Relaxed point defects in KPCu2S4 (P3221)

Each is one defect in a periodic cell, named by the atoms that it adds and removes. Nearby atoms may have rearranged, and its site needn't be the most stable one. Unless it was free, the lattice is the bulk crystal's, which may come from another functional.

One interstitial P atom (Cu18K9P10S36, charge +1), loosely relaxed in r2SCAN:
73
Lattice="9.0497 5.2249 0 0 10.4497 0 0 0 15.104" pbc="T T T"
P 5.122 8.995 0.02
S 1.31 9.067 0.089
S 7.151 9.231 0.131
P 1.663 3.694 0.204
P 3.318 4.672 1.133
Cu 2.465 6.865 1.059
Cu 5.369 12.619 1.218
Cu 7.949 7.351 1.325
S 7.551 13.219 1.649
S 4.429 7.969 1.674
S 1.049 2.576 1.774
K 2.618 10.411 2.534
K 5.926 5.226 2.611
K 8.562 10.44 2.622
S 1.419 7.652 3.388
S 4.403 12.977 3.395
S 7.307 7.779 3.535
Cu 2.15 3.059 3.835
Cu 8.286 13.519 3.918
Cu 5.117 8.308 3.998
S 1.161 1.238 4.93
S 4.184 6.407 4.902
P 2.142 6.681 5.038
S 7.199 11.717 4.951
P 5.149 11.964 5.047
P 8.171 6.732 5.101
S 1.322 4.792 5.175
S 7.418 4.815 5.227
S 4.302 10.081 5.178
Cu 5.306 4.843 6.195
Cu 2.243 10.064 6.242
Cu 8.297 10.075 6.22
S 1.668 7.853 6.669
S 7.708 7.888 6.732
S 4.656 13.123 6.672
K 4.692 8.142 7.539
K 1.676 2.918 7.586
K 7.704 13.366 7.588
S 5.972 5.405 8.417
S 8.99 10.625 8.44
S 2.966 10.619 8.453
Cu 1.54 7.031 8.902
Cu 7.569 7.019 8.931
Cu 4.547 12.253 8.912
S 3.513 3.598 9.979
S 0.496 8.814 9.958
S 6.5 8.814 9.955
P 4.744 5.262 10.058
P 1.72 10.468 10.087
P 7.737 10.46 10.063
S 0.474 1.66 10.226
S 3.494 6.895 10.202
S 6.499 12.102 10.205
Cu 1.548 3.483 11.19
Cu 4.56 8.697 11.246
Cu 7.601 13.908 11.184
S 6.065 5.119 11.643
S 2.961 10.32 11.731
S 8.99 10.316 11.703
K 1.675 7.483 12.562
K 7.767 7.622 12.568
K 4.701 12.758 12.554
S 7.685 13.113 13.439
S 4.655 7.836 13.474
S 1.746 2.612 13.593
Cu 5.613 5.804 13.793
Cu 8.016 10.885 13.807
Cu 2.246 10.83 13.95
S 7.688 5.697 14.907
S 4.824 4.088 15.047
S 0.928 5.618 14.998
S 4.346 10.9 15.026
P 8.313 14.191 15.091

One interstitial P atom (Cu18K9P10S36, charge +2, atomic moments summing to 0.7 μB), relaxed in r2SCAN:
73
Lattice="9.0497 5.2249 0 0 10.4497 0 0 0 15.104" pbc="T T T"
S 1.211 9.061 0.145
S 7.171 9.237 0.098
S 3.929 3.998 0.545
Cu 8.061 7.4 1.177
Cu 5.208 12.551 1.226
Cu 2.275 6.986 1.297
S 1.184 2.516 1.578
S 4.445 7.929 1.635
S 7.419 13.136 1.619
P 3.097 5.029 2.259
K 2.675 10.398 2.532
K 8.627 10.448 2.521
K 6.061 5.238 2.591
S 1.367 7.736 3.435
S 4.466 12.949 3.43
S 7.393 7.808 3.466
Cu 2.221 3.328 3.617
Cu 5.173 8.285 3.91
Cu 8.215 13.501 3.908
S 1.232 1.367 4.845
S 4.195 6.452 4.914
S 7.212 11.682 4.931
P 2.141 6.753 5.077
P 8.23 6.787 5.052
P 5.174 11.938 5.09
S 1.318 4.857 5.198
S 7.495 4.855 5.217
S 4.348 10.052 5.168
Cu 5.348 4.882 6.186
Cu 2.275 10.148 6.2
Cu 8.271 10.087 6.242
S 1.687 7.921 6.686
S 7.737 7.89 6.708
S 4.693 13.132 6.682
K 1.691 2.933 7.58
K 4.712 8.158 7.56
K 7.711 13.372 7.588
S 5.985 5.402 8.415
S 2.971 10.628 8.423
S 9.004 10.635 8.43
Cu 1.544 7.034 8.913
Cu 7.573 7.012 8.917
Cu 4.559 12.245 8.912
S 0.499 8.808 9.946
S 6.522 8.802 9.945
S 3.518 3.58 9.963
P 4.743 5.241 10.049
P 1.729 10.458 10.059
P 7.749 10.452 10.053
S 0.466 1.631 10.19
S 3.499 6.874 10.194
S 6.495 12.076 10.212
Cu 1.551 3.428 11.161
Cu 4.568 8.694 11.188
Cu 7.624 13.854 11.189
S 6.062 5.059 11.639
S 2.993 10.318 11.684
S 9.041 10.299 11.66
K 1.678 7.527 12.547
K 7.759 7.597 12.545
K 4.716 12.797 12.602
S 1.709 2.484 13.413
S 4.631 7.843 13.445
S 7.675 13.017 13.434
Cu 5.61 5.86 13.676
Cu 8.232 10.818 13.797
Cu 2.257 10.722 13.906
S 1.2 5.509 14.877
S 7.444 5.596 14.941
S 4.322 10.867 14.999
P 1.9 3.579 15.086
P 5.145 8.975 15.09
P 8.211 14.116 15.085

S in place of one K atom (Cu18K8P9S37, charge +1), loosely relaxed in r2SCAN:
72
Lattice="9.0497 5.2249 0 0 10.4497 0 0 0 15.104" pbc="T T T"
S 4.172 3.945 0.042
P 5.166 8.984 0.016
P 8.077 14.236 0.024
S 7.213 9.248 0.081
S 1.204 9.403 0.144
Cu 8.212 7.453 1.163
Cu 5.199 12.621 1.174
S 1.361 2.7 1.564
S 4.386 7.966 1.613
S 7.416 13.22 1.657
S 1.4 10.333 1.918
K 8.761 10.497 2.422
K 5.593 5.23 2.497
Cu 2.997 9.253 2.991
S 4.379 12.945 3.338
S 7.432 7.731 3.397
S 1.393 7.699 3.491
Cu 2.163 2.948 3.766
Cu 5.226 8.214 3.811
Cu 8.257 13.47 4.004
S 1.177 1.161 4.829
S 7.168 11.576 4.843
S 4.205 6.405 4.944
P 5.118 11.912 4.932
P 8.193 6.677 5.002
S 4.211 10.006 4.964
S 1.314 4.786 5.08
S 7.342 4.795 5.135
P 2.165 6.669 5.106
Cu 5.289 4.779 6.216
Cu 2.245 10.034 6.223
Cu 8.339 10.022 6.176
S 4.681 13.016 6.619
S 1.707 7.82 6.738
S 7.732 7.825 6.65
K 1.698 2.878 7.506
K 4.737 8.156 7.504
K 7.718 13.305 7.515
S 5.993 5.333 8.413
S 2.964 10.583 8.402
S 9.02 10.562 8.402
Cu 1.558 6.96 8.923
Cu 7.59 6.957 8.867
Cu 4.563 12.191 8.898
S 3.513 3.524 9.94
S 6.541 8.75 9.913
S 0.494 8.747 9.952
P 1.728 10.397 10.043
P 7.77 10.401 10.029
P 4.75 5.174 10.05
S 0.477 1.586 10.177
S 3.52 6.821 10.174
S 6.521 12.039 10.16
Cu 1.561 3.389 11.198
Cu 4.626 8.598 11.205
Cu 7.586 13.846 11.196
S 3.034 10.229 11.64
S 6.007 5.03 11.682
S 9.03 10.277 11.658
K 1.777 7.462 12.579
K 7.709 7.522 12.561
K 4.781 12.697 12.571
S 1.663 2.465 13.396
S 4.688 7.809 13.472
S 7.874 13.062 13.461
Cu 2.383 10.784 13.798
Cu 8.354 10.783 13.845
Cu 5.243 5.609 13.861
S 1.338 5.536 14.884
P 2.13 3.693 14.98
S 7.293 5.663 14.991
S 4.373 10.864 14.985

S in place of one K atom (Cu18K8P9S37, charge -1), relaxed in r2SCAN:
72
Lattice="9.0497 5.2249 0 0 10.4497 0 0 0 15.104" pbc="T T T"
P 5.2 9.014 0.019
S 4.26 4.029 0.055
S 7.256 9.217 0.136
S 1.23 9.264 0.133
Cu 5.246 12.66 1.204
Cu 8.345 7.371 1.261
Cu 2.256 7.547 1.257
S 1.507 2.793 1.568
S 4.445 7.982 1.625
S 7.488 13.217 1.626
K 5.649 5.24 2.488
K 8.751 10.469 2.52
S 1.012 10.617 2.904
S 1.471 7.583 3.44
S 7.351 7.761 3.435
S 4.454 12.906 3.407
Cu 8.515 14.28 3.356
Cu 2.258 2.998 3.826
Cu 5.112 8.297 3.844
S 1.164 1.104 4.725
S 4.238 6.374 4.944
S 7.198 11.581 4.921
P 2.185 6.579 5.023
P 8.069 6.714 5.021
P 5.18 11.836 5.009
S 7.356 4.789 5.123
S 4.258 10 5.09
S 1.376 4.672 5.185
Cu 5.279 4.741 6.202
Cu 2.237 9.981 6.157
Cu 8.294 10.013 6.163
S 1.699 7.762 6.667
S 7.812 7.815 6.714
S 4.685 13.019 6.656
K 4.746 8.146 7.513
K 7.731 13.303 7.498
K 1.737 2.894 7.586
S 5.995 5.352 8.418
S 2.939 10.579 8.385
S 9.007 10.569 8.432
Cu 1.556 6.974 8.899
Cu 7.582 6.961 8.95
Cu 4.574 12.195 8.865
S 0.492 8.774 9.939
S 3.539 3.543 9.971
S 6.533 8.776 9.965
P 4.765 5.205 10.07
P 1.737 10.421 10.055
P 7.779 10.425 10.076
S 0.484 1.614 10.202
S 3.509 6.842 10.192
S 6.514 12.059 10.182
Cu 7.595 13.847 11.232
Cu 1.576 3.405 11.253
Cu 4.582 8.63 11.254
S 6.033 5.068 11.685
S 2.997 10.295 11.667
S 9.036 10.296 11.7
K 1.713 7.588 12.592
K 7.756 7.551 12.614
K 4.743 12.739 12.601
S 1.713 2.621 13.457
S 4.713 7.832 13.475
S 7.731 13.033 13.462
Cu 5.342 5.665 13.919
Cu 2.312 10.918 14.043
Cu 8.348 10.852 13.963
S 1.416 5.731 14.944
S 7.427 5.662 14.986
S 4.4 10.896 15.022
P 2.205 3.84 15.081
P 8.244 14.22 15.08

S in place of one K atom (Cu18K8P9S37, charge -3), relaxed in r2SCAN:
72
Lattice="9.0497 5.2249 0 0 10.4497 0 0 0 15.104" pbc="T T T"
S 4.14 3.935 0.106
S 1.14 9.274 0.094
Cu 8.188 7.494 1.339
Cu 5.159 12.618 1.273
S 4.481 7.819 1.426
S 1.397 2.638 1.593
S 7.425 13.197 1.633
Cu 2.328 8.483 1.787
K 5.688 5.234 2.516
K 8.583 10.365 2.505
S 3.152 10.188 2.968
S 1.184 7.465 3.413
S 7.141 7.812 3.414
S 4.554 13.029 3.545
Cu 2.256 2.878 3.83
Cu 8.181 13.694 3.877
Cu 4.645 8.66 3.992
S 1.623 11.138 4.121
S 4.148 6.518 4.809
P 2.091 6.579 4.995
P 8.257 6.916 4.951
S 7.322 11.823 4.977
S 1.388 4.619 5.143
S 7.423 4.961 5.174
P 5.283 12.059 5.207
Cu 2.489 9.732 5.62
S 4.745 10.203 5.79
Cu 5.323 4.948 5.997
Cu 8.34 10.087 6.168
S 1.68 7.825 6.62
S 7.538 7.979 6.663
S 4.721 2.856 6.756
K 1.589 2.52 7.283
K 7.766 13.473 7.545
K 4.599 7.97 7.606
S 9.042 10.587 8.416
S 5.982 5.412 8.47
S 2.997 10.533 8.507
Cu 7.573 7.08 8.813
Cu 1.516 7.028 8.884
Cu 4.507 12.254 8.886
S 3.444 3.589 9.898
S 6.516 8.822 9.93
S 0.499 8.793 10.006
P 7.774 10.459 10.03
P 4.727 5.208 10.076
P 1.757 10.445 10.111
S 6.515 12.099 10.145
S 0.475 1.628 10.153
S 3.447 6.829 10.233
Cu 1.547 3.405 11.23
Cu 4.564 8.64 11.202
Cu 7.591 13.843 11.284
S 5.952 5.01 11.721
S 9.009 10.29 11.672
S 2.959 10.265 11.764
K 7.712 7.475 12.538
K 4.677 12.735 12.556
K 1.679 7.527 12.67
S 4.7 7.773 13.337
S 1.642 2.525 13.415
S 7.656 12.994 13.468
Cu 8.301 10.81 13.877
Cu 5.244 5.589 13.96
Cu 2.291 10.856 14.014
S 1.3 5.56 14.948
S 4.415 10.84 14.923
S 7.335 5.639 14.983
P 5.168 8.931 15.007
P 2.069 3.698 15.08
S 7.222 9.172 15.1
P 8.168 14.209 15.096

S in place of one K atom (Cu18K8P9S37, charge -2, atomic moments summing to 0.8 μB), loosely relaxed in r2SCAN:
72
Lattice="9.0497 5.2249 0 0 10.4497 0 0 0 15.104" pbc="T T T"
S 7.229 9.215 0.013
S 4.146 3.928 0.119
S 1.16 9.226 0.056
Cu 8.186 7.501 1.293
Cu 5.19 12.631 1.271
S 4.477 7.871 1.503
S 1.384 2.641 1.589
S 7.44 13.19 1.642
Cu 2.327 8.489 1.84
K 5.683 5.249 2.521
K 8.707 10.417 2.484
S 2.987 10.388 2.821
S 7.166 7.856 3.381
S 1.232 7.545 3.5
Cu 4.816 9.03 3.468
S 4.551 13.053 3.529
Cu 2.246 2.899 3.91
Cu 8.184 13.667 3.904
S 1.671 11.133 4.257
S 4.15 6.454 4.885
S 7.317 11.774 4.939
P 8.185 6.892 4.951
S 1.347 4.646 5.149
P 2.131 6.587 5.056
P 5.282 12.012 5.126
S 7.381 4.934 5.164
S 4.695 10.075 5.494
Cu 5.296 4.888 6.11
Cu 2.433 9.962 6.096
Cu 8.309 10.073 6.176
S 1.693 7.786 6.699
S 7.564 7.958 6.672
S 4.725 13.168 6.735
K 1.596 2.709 7.416
K 7.76 13.423 7.524
K 4.631 7.999 7.607
S 2.949 10.547 8.398
S 9.008 10.582 8.425
S 5.957 5.357 8.451
Cu 7.541 7.016 8.824
Cu 1.537 6.977 8.905
Cu 4.52 12.216 8.876
S 3.454 3.545 9.918
S 6.513 8.776 9.943
S 0.48 8.752 9.977
P 7.757 10.427 10.045
S 0.452 1.592 10.149
P 4.721 5.177 10.081
P 1.719 10.406 10.056
S 3.459 6.806 10.243
S 6.503 12.071 10.164
Cu 1.532 3.376 11.226
Cu 4.57 8.621 11.214
Cu 7.583 13.839 11.273
S 5.961 5.013 11.717
S 2.981 10.262 11.674
S 9.011 10.269 11.672
K 1.674 7.518 12.628
K 7.71 7.475 12.56
K 4.681 12.732 12.571
S 1.649 2.494 13.418
S 4.679 7.777 13.41
S 7.658 12.993 13.471
Cu 8.33 10.819 13.865
Cu 5.252 5.575 13.967
Cu 2.293 10.823 13.974
S 1.327 5.557 14.922
S 4.404 10.853 14.941
S 7.348 5.626 14.983
P 5.188 8.975 15.024
P 2.073 3.688 15.071
P 8.182 14.192 15.101

S in place of one Cu atom (Cu17K9P9S37, charge +1), relaxed in r2SCAN:
72
Lattice="9.0497 5.2249 0 0 10.4497 0 0 0 15.104" pbc="T T T"
P 5.174 8.952 0.001
P 8.193 14.205 0.015
P 2.143 3.73 0.1
S 4.19 3.99 0.122
S 1.187 9.208 0.135
S 7.219 9.207 0.137
Cu 2.202 7.401 1.197
Cu 8.264 7.406 1.191
Cu 5.22 12.633 1.184
S 4.409 7.934 1.625
S 7.43 13.172 1.635
S 1.399 2.749 1.753
K 5.695 5.219 2.51
K 2.672 10.445 2.53
K 8.683 10.446 2.561
S 1.374 7.719 3.409
S 7.406 7.719 3.393
S 4.409 12.959 3.42
Cu 5.182 8.276 3.844
Cu 2.182 3.047 3.937
Cu 8.199 13.498 3.862
S 1.169 1.209 4.918
S 4.187 6.442 4.875
S 7.209 11.675 4.925
P 2.146 6.709 5.028
P 8.172 6.712 5.016
P 5.166 11.933 5.035
S 4.363 10.037 5.147
S 1.359 4.808 5.192
S 7.378 4.809 5.152
Cu 5.275 4.823 6.115
Cu 2.283 10.061 6.198
Cu 8.346 10.096 6.211
S 7.679 7.913 6.617
S 1.678 7.859 6.664
S 4.673 13.094 6.672
K 4.693 8.136 7.506
K 7.739 13.358 7.547
K 1.611 2.85 7.588
S 6.048 5.4 8.349
S 2.924 10.565 8.429
S 8.987 10.577 8.476
Cu 7.581 7.039 8.787
Cu 1.56 6.96 8.856
Cu 4.546 12.128 8.877
S 3.625 3.652 9.772
S 6.471 8.806 9.929
P 4.908 5.366 10.015
S 0.522 8.657 9.984
S 0.33 1.48 10.116
S 3.551 6.892 10.144
P 1.629 10.398 10.056
P 7.695 10.447 10.089
S 6.447 12.101 10.163
Cu 7.608 13.847 11.208
S 2.35 3.806 11.287
Cu 4.529 8.703 11.25
S 6.042 5.049 11.682
S 2.918 10.329 11.69
S 8.823 10.382 11.78
K 7.754 7.549 12.539
K 1.739 7.444 12.596
K 4.704 12.723 12.618
S 4.705 7.808 13.45
S 7.707 13.052 13.472
S 1.561 2.519 13.663
Cu 5.318 5.634 13.924
Cu 2.259 10.829 13.944
Cu 8.245 10.883 14.007
S 1.336 5.622 15.043
S 7.4 5.649 14.986
S 4.367 10.843 14.991

K in place of one S atom (Cu18K10P9S35, charge +1), loosely relaxed in r2SCAN:
72
Lattice="9.0497 5.2249 0 0 10.4497 0 0 0 15.104" pbc="T T T"
P 2.163 3.78 0.001
P 5.145 8.984 0.011
S 4.201 4.026 0.059
S 7.206 9.223 0.145
S 1.173 9.318 0.208
Cu 2.188 7.446 1.177
Cu 8.255 7.424 1.197
Cu 5.229 12.693 1.183
S 1.404 2.785 1.626
S 4.395 7.959 1.625
S 7.44 13.167 1.583
K 5.678 5.235 2.501
K 8.723 10.442 2.576
K 2.687 10.473 2.553
S 1.368 7.741 3.382
S 7.398 7.74 3.376
S 4.388 12.978 3.364
Cu 8.191 13.502 3.84
Cu 2.179 3.079 3.884
Cu 5.181 8.286 3.86
S 1.15 1.242 4.868
S 4.181 6.452 4.875
S 7.194 11.682 4.883
P 2.139 6.717 5
P 8.155 6.727 5.006
P 5.153 11.953 4.987
S 7.364 4.821 5.127
S 4.355 10.052 5.131
S 1.345 4.824 5.156
Cu 2.24 10.061 6.097
Cu 5.288 4.847 6.162
Cu 8.33 10.102 6.222
S 1.645 7.881 6.623
S 7.669 7.901 6.626
S 4.638 13.114 6.604
K 1.622 2.908 7.533
K 4.648 8.137 7.512
K 7.695 13.357 7.515
S 2.877 10.589 8.343
S 5.962 5.414 8.408
S 8.948 10.578 8.472
Cu 4.523 12.164 8.73
Cu 1.468 6.994 8.786
Cu 7.484 7.093 8.853
S 3.558 3.549 9.844
S 6.425 8.845 9.892
S 0.492 8.697 9.984
P 1.66 10.396 9.984
P 4.762 5.231 10.06
S 6.385 12.13 10.064
S 0.382 1.552 10.153
S 3.457 6.854 10.215
P 7.689 10.509 10.189
Cu 7.501 13.884 11.079
Cu 4.563 8.712 11.195
Cu 2.309 2.302 11.271
K 1.345 5.074 11.61
S 2.972 10.431 11.622
S 6.013 5.099 11.689
K 7.678 7.682 12.514
K 1.742 7.887 12.717
K 4.93 12.714 12.674
S 4.692 7.856 13.442
S 7.816 13.061 13.422
S 1.598 2.575 13.482
Cu 5.321 5.671 13.884
Cu 2.289 10.912 14.043
Cu 8.148 11.105 14.528
S 1.37 5.695 14.916
S 7.39 5.676 14.954
S 4.368 10.89 15.012
P 8.199 14.245 15.089

K in place of one S atom (Cu18K10P9S35, charge +3), loosely relaxed in r2SCAN:
72
Lattice="9.0497 5.2249 0 0 10.4497 0 0 0 15.104" pbc="T T T"
P 2.165 3.762 0.042
P 5.153 8.986 0.018
P 8.196 14.202 0.02
S 4.205 4.003 0.117
S 1.19 9.236 0.155
S 7.19 9.248 0.169
Cu 2.218 7.424 1.201
Cu 8.228 7.411 1.181
Cu 5.24 12.669 1.214
S 1.389 2.694 1.615
S 4.418 7.947 1.63
S 7.44 13.198 1.643
K 5.699 5.239 2.512
K 2.691 10.458 2.531
K 8.695 10.466 2.519
S 4.394 2.546 3.405
S 7.435 7.732 3.38
S 1.376 7.776 3.388
Cu 2.164 3.049 3.824
Cu 5.225 8.306 3.845
Cu 8.208 13.573 3.843
S 1.187 1.23 4.899
S 4.196 6.492 4.887
S 7.208 11.721 4.852
P 2.147 6.736 4.976
P 8.189 6.713 4.992
P 5.166 11.947 4.996
S 1.336 4.848 5.079
S 4.359 10.056 5.119
S 7.385 4.833 5.174
Cu 5.252 4.835 6.074
Cu 8.3 10.155 6.087
Cu 2.253 10.07 6.185
S 1.639 7.866 6.642
S 7.766 7.972 6.597
S 4.73 13.095 6.659
K 1.805 3.084 7.431
K 4.548 8.234 7.518
K 7.741 13.356 7.53
S 5.927 5.311 8.377
S 8.97 10.527 8.396
S 2.851 10.787 8.421
Cu 6.978 7.222 8.476
Cu 1.482 6.922 8.785
Cu 4.637 12.168 8.848
S 3.553 3.484 10.012
S 0.642 8.663 10.037
S 6.524 8.735 10.032
P 4.803 5.142 10.087
P 2.487 9.59 10.057
P 7.788 10.411 10.061
S 3.443 6.692 10.238
S 6.545 12.067 10.177
K 0.204 1.325 10.266
Cu 4.316 8.59 11.228
Cu 7.579 13.771 11.322
Cu 1.939 3.894 11.544
S 6.123 5.091 11.67
S 9.028 10.271 11.71
S 2.976 10.398 11.865
K 1.683 7.504 12.726
K 7.658 7.689 12.749
K 4.792 12.762 12.653
S 1.682 2.614 13.449
S 4.662 7.777 13.475
S 7.728 13.001 13.497
Cu 5.321 5.595 13.928
Cu 8.301 10.844 14.015
Cu 2.236 10.934 14.115
S 1.339 5.633 15.034
S 7.402 5.641 14.962
S 4.378 10.888 15.012

K in place of one S atom (Cu18K10P9S35, charge -1), loosely relaxed in r2SCAN:
72
Lattice="9.0497 5.2249 0 0 10.4497 0 0 0 15.104" pbc="T T T"
P 2.195 3.808 0.027
S 4.235 4.006 0.048
S 7.345 5.86 0.021
P 5.087 8.98 0.072
S 7.116 9.236 0.318
S 0.99 9.331 0.338
Cu 2.066 7.465 1.168
Cu 5.202 12.639 1.191
Cu 8.271 7.46 1.32
S 4.291 7.921 1.647
S 7.354 13.19 1.627
S 1.416 2.802 1.664
K 5.664 5.234 2.512
K 2.635 10.455 2.6
K 8.696 10.509 2.553
S 4.34 2.511 3.362
S 1.318 7.75 3.418
S 7.378 7.791 3.452
Cu 5.143 8.293 3.833
Cu 8.116 13.544 3.798
Cu 2.155 3.106 3.88
S 1.128 1.276 4.9
S 4.16 6.46 4.886
S 7.167 11.707 4.897
P 2.109 6.721 5.014
P 5.125 11.968 4.981
P 8.133 6.752 5.054
S 4.35 10.054 5.139
S 1.306 4.827 5.15
S 7.353 4.842 5.156
Cu 2.228 10.073 6.089
Cu 5.285 4.877 6.178
Cu 8.269 10.105 6.204
S 4.605 2.708 6.571
S 1.651 7.88 6.645
S 7.66 7.893 6.689
K 4.626 8.116 7.536
K 7.702 13.365 7.522
K 1.623 2.957 7.571
S 2.858 10.624 8.258
S 5.96 5.384 8.441
S 8.961 10.592 8.374
Cu 4.511 12.144 8.628
Cu 1.498 6.971 8.827
Cu 7.528 7.014 8.915
S 3.605 3.504 9.894
S 0.533 8.73 9.946
S 6.414 8.763 9.854
P 1.69 10.419 9.934
S 6.334 12.035 9.904
P 4.802 5.181 10.134
P 7.681 10.448 10.089
S 0.433 1.591 10.177
S 3.473 6.805 10.288
Cu 7.516 13.684 11.106
Cu 4.573 8.714 11.171
Cu 2.451 2.326 11.416
S 3.045 10.466 11.49
K 1.275 5.082 11.649
S 6.094 4.995 11.735
K 7.685 7.726 12.583
S 8.164 12.14 12.663
K 1.756 8.096 12.81
K 5.2 12.567 12.771
S 1.618 2.555 13.525
S 4.691 7.881 13.465
Cu 5.383 5.721 13.924
Cu 8.067 10.882 14.383
Cu 2.06 11.021 14.498
S 1.358 5.672 14.951
P 7.957 14.291 14.995
S 4.275 10.875 15.075

K in place of one S atom (Cu18K10P9S35, charge -3), loosely relaxed in r2SCAN:
72
Lattice="9.0497 5.2249 0 0 10.4497 0 0 0 15.104" pbc="T T T"
P 2.193 3.816 0.044
S 1.135 9.362 0.138
S 4.231 4.073 0.169
P 5.135 9.002 0.154
S 4.391 10.915 0.224
S 7.186 9.247 0.313
Cu 2.15 7.509 1.072
Cu 8.289 7.467 1.298
Cu 5.31 12.742 1.285
S 7.475 13.267 1.611
S 1.407 2.834 1.701
S 4.336 7.94 1.739
K 5.747 5.285 2.506
K 8.738 10.533 2.516
K 2.547 10.477 2.563
S 4.347 2.566 3.392
S 1.339 7.731 3.376
S 7.379 7.805 3.443
Cu 8.144 13.545 3.813
Cu 2.152 3.122 3.891
Cu 5.138 8.314 3.885
S 7.131 11.663 4.827
S 1.115 1.28 4.904
S 4.151 6.439 4.886
P 2.098 6.729 5.003
P 8.124 6.762 5.045
P 5.092 11.969 4.986
S 7.342 4.843 5.146
S 4.282 10.074 5.116
S 1.295 4.829 5.151
Cu 5.252 4.838 6.186
Cu 2.182 10.084 6.15
Cu 8.262 10.103 6.195
S 4.572 2.658 6.607
S 1.592 7.875 6.613
S 7.636 7.895 6.672
K 7.519 13.214 7.398
K 4.567 8.125 7.489
K 1.598 2.918 7.6
S 2.762 10.566 8.318
S 5.943 5.399 8.401
S 8.934 10.586 8.368
Cu 4.395 12.045 8.759
Cu 1.424 6.999 8.924
Cu 7.519 7.015 8.88
S 0.155 8.781 9.567
S 6.375 8.776 9.747
S 3.581 3.525 9.924
S 6.29 12.033 9.942
P 4.762 5.198 10.085
P 1.518 10.309 10.051
P 7.625 10.44 10.077
S 0.381 1.668 10.164
S 3.409 6.876 10.198
Cu 4.417 8.906 10.811
Cu 7.522 13.688 11.083
Cu 2.524 1.867 11.286
K 1.31 4.947 11.587
S 6.074 5.07 11.698
S 3.765 10.632 12.069
K 7.634 7.844 12.521
K 1.81 8.268 12.475
S 8.295 12.157 12.63
K 5.397 12.781 13.03
S 1.694 2.59 13.559
S 4.675 7.895 13.606
Cu 5.434 5.785 13.933
Cu 2.49 10.912 14
Cu 8.124 10.916 14.371
S 1.392 5.705 14.934
P 8.088 14.323 14.922
S 7.424 5.874 15.067

K in place of one S atom (Cu18K10P9S35, charge +2, atomic moments summing to 0.8 μB), loosely relaxed in r2SCAN:
72
Lattice="9.0497 5.2249 0 0 10.4497 0 0 0 15.104" pbc="T T T"
P 2.17 3.778 0.011
P 5.156 8.983 0.007
S 4.205 4.011 0.075
S 7.216 9.218 0.142
S 1.166 9.307 0.233
Cu 2.202 7.438 1.178
Cu 8.259 7.424 1.199
Cu 5.228 12.672 1.185
S 1.408 2.784 1.636
S 4.407 7.95 1.616
S 7.438 13.149 1.581
K 5.686 5.234 2.497
K 8.732 10.443 2.576
K 2.701 10.473 2.555
S 1.374 7.739 3.381
S 7.404 7.754 3.376
S 4.4 12.98 3.369
Cu 5.182 8.292 3.844
Cu 8.192 13.504 3.825
Cu 2.197 3.098 3.875
S 1.163 1.262 4.865
S 4.189 6.457 4.866
S 7.2 11.7 4.889
P 2.15 6.721 4.992
P 8.166 6.732 4.991
P 5.149 11.951 4.99
S 7.376 4.831 5.119
S 4.361 10.05 5.138
S 1.355 4.825 5.174
Cu 2.233 10.077 6.096
Cu 5.301 4.863 6.152
Cu 8.289 10.079 6.151
S 1.663 7.888 6.617
S 7.663 7.892 6.629
S 4.655 13.131 6.602
K 1.622 2.889 7.522
K 4.663 8.137 7.52
K 7.718 13.41 7.503
S 2.882 10.579 8.339
S 5.95 5.415 8.409
S 8.951 10.582 8.398
Cu 1.506 6.98 8.75
Cu 4.464 12.204 8.727
Cu 7.491 7.076 8.846
S 3.52 3.565 9.856
S 0.509 8.675 9.986
S 6.471 8.81 9.955
P 1.664 10.386 9.989
P 7.632 10.548 10.023
S 6.357 12.164 10.019
P 4.755 5.228 10.066
S 0.387 1.542 10.152
S 3.446 6.848 10.231
Cu 7.511 13.889 11.083
Cu 4.569 8.71 11.206
Cu 2.281 2.332 11.292
K 1.242 5.096 11.64
S 2.967 10.437 11.621
S 5.997 5.083 11.695
K 7.7 7.599 12.569
K 4.922 12.709 12.68
K 1.753 7.904 12.751
S 4.701 7.841 13.441
S 7.821 13.05 13.422
S 1.59 2.574 13.495
Cu 5.304 5.652 13.909
Cu 2.261 10.934 14.127
Cu 8.153 11.107 14.552
S 1.379 5.691 14.926
S 7.38 5.665 14.97
S 4.371 10.883 15.006
P 8.194 14.238 15.096

K in place of one S atom (Cu18K10P9S35, charge -2, atomic moments summing to 0.7 μB), loosely relaxed in r2SCAN:
72
Lattice="9.0497 5.2249 0 0 10.4497 0 0 0 15.104" pbc="T T T"
P 2.211 3.792 0.041
S 4.244 3.991 0.048
S 7.365 5.849 0.058
P 5.081 8.949 0.063
S 7.109 9.196 0.343
S 1.026 9.312 0.323
Cu 2.092 7.451 1.169
Cu 5.216 12.628 1.183
Cu 8.278 7.444 1.359
S 7.374 13.176 1.606
S 1.419 2.789 1.677
S 4.297 7.912 1.665
K 5.663 5.224 2.515
K 2.64 10.446 2.602
K 8.708 10.489 2.555
S 1.318 7.735 3.394
S 4.341 12.95 3.359
S 7.376 7.794 3.467
Cu 8.119 13.536 3.787
Cu 2.164 3.112 3.886
Cu 5.142 8.281 3.855
S 1.133 1.283 4.905
S 4.161 6.445 4.901
S 7.162 11.692 4.874
P 2.109 6.729 5.006
P 5.123 11.962 4.982
S 1.309 4.831 5.14
S 7.357 4.841 5.142
P 8.136 6.753 5.063
S 4.35 10.046 5.149
Cu 2.227 10.082 6.094
Cu 8.266 10.093 6.179
Cu 5.324 4.885 6.258
S 4.617 2.699 6.575
S 1.613 7.904 6.604
S 7.666 7.89 6.692
K 7.651 13.347 7.501
K 1.657 3.005 7.591
K 4.597 8.081 7.56
S 2.829 10.639 8.264
S 8.943 10.62 8.321
S 5.986 5.364 8.488
Cu 4.49 12.15 8.657
Cu 1.442 7.035 8.811
Cu 7.509 7.008 8.927
S 3.651 3.483 9.935
S 0.404 8.834 9.86
S 6.391 8.768 9.859
P 1.619 10.467 9.924
S 6.349 12.033 9.909
P 7.683 10.44 10.053
S 0.42 1.676 10.162
S 3.256 7.017 10.173
P 4.86 5.214 10.272
Cu 4.43 8.786 10.988
Cu 7.619 13.62 11.179
Cu 2.47 2.344 11.435
S 2.958 10.496 11.503
K 1.327 5.084 11.575
S 6.332 4.906 11.855
K 7.672 7.769 12.578
K 1.694 8.084 12.749
S 8.13 11.981 12.683
K 5.199 12.564 12.749
S 1.619 2.556 13.54
S 4.671 7.874 13.455
Cu 5.462 5.72 13.847
Cu 8.141 10.827 14.468
Cu 2.079 11.017 14.497
S 1.387 5.662 14.965
P 7.99 14.295 14.978
S 4.291 10.862 15.075
